Relaxed structures: Fm-3m Al(100) on Fm-3m Rb2S(111)

10 cells of Al(100) on 3 of Rb2S(111), with [01-1] along [10-1]; the film is strained by +0.8% and −3.0% in the plane and +1.4% along its normal. The learned potential PET-MAD placed the film on the substrate, for up to three pairs of terminations. DFT then relaxed up to 6 Å on each side of the interface, with the rest of the substrate held and the rest of the film rigid, and the same atoms of each slab alone.

The interface (Al60Rb30S15), relaxed in r2SCAN+rVV10:
105
Lattice="5.4566 0 0 -2.7283 14.1768 0 0 0 48" pbc="T T F"
Rb 2.728 1.581 7.031
Rb 0 6.307 7.031
Rb 2.728 11.033 7.031
S 0.002 3.163 8.196
S 2.73 7.889 8.196
S 0.002 12.615 8.196
Rb 0.002 0.004 9.354
Rb 2.73 4.73 9.354
Rb 0.002 9.455 9.354
Rb 0 3.15 11.577
Rb 2.728 7.876 11.577
Rb 0 12.602 11.577
S 0 0 12.691
S 2.728 4.726 12.691
S 0 9.451 12.691
Rb 2.728 1.575 13.805
Rb 0 6.301 13.805
Rb 2.728 11.026 13.805
Rb 0 0 16.032
Rb 2.728 4.726 16.032
Rb 0 9.451 16.032
S 2.728 1.575 17.146
S 0 6.301 17.146
S 2.728 11.026 17.146
Rb 0 3.15 18.26
Rb 2.728 7.876 18.26
Rb 0 12.602 18.26
Rb 2.728 1.575 20.488
Rb 0 6.301 20.488
Rb 2.728 11.026 20.488
S 0 3.15 21.601
S 2.728 7.876 21.601
S 0 12.602 21.601
Rb 0.001 -0.001 22.733
Rb 2.729 4.724 22.748
Rb 0.001 9.45 22.74
Rb 0.003 3.16 24.997
Rb 2.734 7.884 24.999
Rb 0.002 12.607 24.98
S 0.004 0.003 26.047
S 2.732 4.727 26.073
S 0.006 9.46 26.057
Rb 2.731 1.557 27.272
Rb 0.001 6.301 27.294
Rb 2.732 11.052 27.275
Al 1.224 4.712 30.748
Al 3.951 4.714 30.731
Al -1.503 13.226 30.731
Al 1.225 13.223 30.733
Al 1.221 1.883 30.791
Al 3.955 1.884 30.808
Al 1.226 7.558 30.776
Al 3.952 7.554 30.765
Al -1.503 10.384 30.793
Al 1.22 10.386 30.773
Al 2.587 0.458 32.816
Al 5.318 0.455 32.813
Al -0.14 3.307 32.819
Al 2.588 3.305 32.818
Al -0.141 6.131 32.812
Al 2.59 6.131 32.807
Al -0.14 8.968 32.82
Al 2.588 8.968 32.822
Al -0.139 11.814 32.81
Al 2.587 11.809 32.813
Al 1.224 1.881 34.85
Al 1.224 10.389 34.85
Al 3.952 1.881 34.85
Al 1.224 4.719 34.852
Al 3.952 4.719 34.851
Al 1.224 7.55 34.851
Al 3.952 7.55 34.852
Al -1.504 10.39 34.851
Al -1.505 13.222 34.852
Al 1.223 13.223 34.852
Al 2.588 0.464 36.92
Al 5.317 0.464 36.92
Al -0.14 3.299 36.92
Al 2.588 3.299 36.92
Al -0.14 6.135 36.92
Al 2.588 6.135 36.92
Al -0.14 8.97 36.92
Al 2.588 8.97 36.92
Al -0.14 11.805 36.92
Al 2.588 11.805 36.92
Al 1.221 1.882 38.953
Al 3.95 1.882 38.953
Al 1.221 4.718 38.953
Al 3.95 4.718 38.953
Al 1.221 7.553 38.953
Al 3.95 7.553 38.953
Al -1.507 10.388 38.953
Al 1.221 10.388 38.953
Al -1.507 13.224 38.953
Al 1.221 13.224 38.953
Al 2.586 0.462 40.999
Al 5.314 0.462 40.999
Al -0.142 3.297 40.999
Al 2.586 3.297 40.999
Al -0.142 6.133 40.999
Al 2.586 6.133 40.999
Al -0.142 8.968 40.999
Al 2.586 8.968 40.999
Al -0.142 11.803 40.999
Al 2.586 11.803 40.999

The strained slab of Fm-3m Al(100) alone (Al60), relaxed in r2SCAN+rVV10:
60
Lattice="5.4566 0 0 -2.7283 14.1768 0 0 0 24" pbc="T T F"
Al 1.225 1.881 6.869
Al 3.953 1.881 6.869
Al 1.225 4.716 6.869
Al 3.953 4.716 6.869
Al 1.225 7.551 6.869
Al 3.953 7.551 6.869
Al -1.504 10.387 6.869
Al 1.225 10.387 6.869
Al -1.504 13.222 6.869
Al 1.225 13.222 6.869
Al 2.589 0.463 8.918
Al 5.317 0.463 8.918
Al -0.14 3.299 8.918
Al 2.589 3.299 8.918
Al -0.14 6.134 8.918
Al 2.589 6.134 8.918
Al -0.14 8.969 8.918
Al 2.589 8.969 8.918
Al -0.14 11.805 8.918
Al 2.589 11.805 8.918
Al 1.225 1.881 10.954
Al 3.953 1.881 10.954
Al 1.225 4.716 10.954
Al 3.953 4.716 10.954
Al 1.225 7.551 10.954
Al 3.953 7.551 10.954
Al -1.503 10.387 10.954
Al 1.225 10.387 10.954
Al -1.503 13.222 10.954
Al 1.225 13.222 10.954
Al 2.59 0.463 13.016
Al 5.319 0.463 13.016
Al -0.138 3.298 13.016
Al 2.59 3.298 13.016
Al -0.138 6.133 13.016
Al 2.59 6.133 13.016
Al -0.138 8.969 13.016
Al 2.59 8.969 13.016
Al -0.138 11.804 13.016
Al 2.59 11.804 13.016
Al 1.223 1.881 15.049
Al 3.952 1.881 15.049
Al 1.223 4.716 15.049
Al 3.952 4.716 15.049
Al 1.223 7.552 15.049
Al 3.952 7.552 15.049
Al -1.505 10.387 15.049
Al 1.223 10.387 15.049
Al -1.505 13.223 15.049
Al 1.223 13.223 15.049
Al 2.588 0.461 17.095
Al 5.316 0.461 17.095
Al -0.141 3.296 17.095
Al 2.588 3.296 17.095
Al -0.141 6.132 17.095
Al 2.588 6.132 17.095
Al -0.141 8.967 17.095
Al 2.588 8.967 17.095
Al -0.141 11.802 17.095
Al 2.588 11.802 17.095
